Relaxed surfaces of Dy2NiSi2 (C2/m)

Miller indices refer to the conventional cell with roughly a = 10.3 Å, b = 4.2 Å, c = 10.1 Å, beta = 118.6°. A slab's termination, or an adsorbate's site, needn't be the most stable one. Unless it was free, the lattice is the bulk crystal's, which may come from another functional.

A (20-1) slab (12 Dy, 6 Ni and 12 Si atoms, net moment 2.7 μB), relaxed in r2SCAN+rVV10:
30
Lattice="4.147 0 0 2.0735 8.7696 0 0 0 28.7633" pbc="T T F"
Dy 2.074 5.856 7.792
Dy 4.147 1.076 7.884
Si 4.147 3.925 8.184
Si 4.147 7.765 8.548
Ni 2.074 3.108 8.839
Ni 4.147 5.73 9.849
Si 2.074 1.024 9.923
Si 2.074 4.882 10.615
Dy 2.074 7.822 10.674
Dy 4.147 2.803 10.942
Dy 4.147 5.77 12.779
Dy 2.074 0.779 12.978
Si 2.074 3.71 13.034
Si 2.074 7.538 13.705
Ni 4.147 2.976 13.905
Ni 2.074 5.425 14.858
Si 4.147 0.863 15.058
Si 4.147 4.691 15.729
Dy 4.147 7.622 15.785
Dy 2.074 2.631 15.984
Dy 2.074 5.599 17.821
Dy 4.147 0.579 18.09
Si 4.147 3.52 18.148
Si 4.147 7.377 18.84
Ni 2.074 2.671 18.914
Ni 4.147 5.293 19.924
Si 2.074 0.636 20.216
Si 2.074 4.476 20.579
Dy 2.074 7.325 20.88
Dy 4.147 2.545 20.971
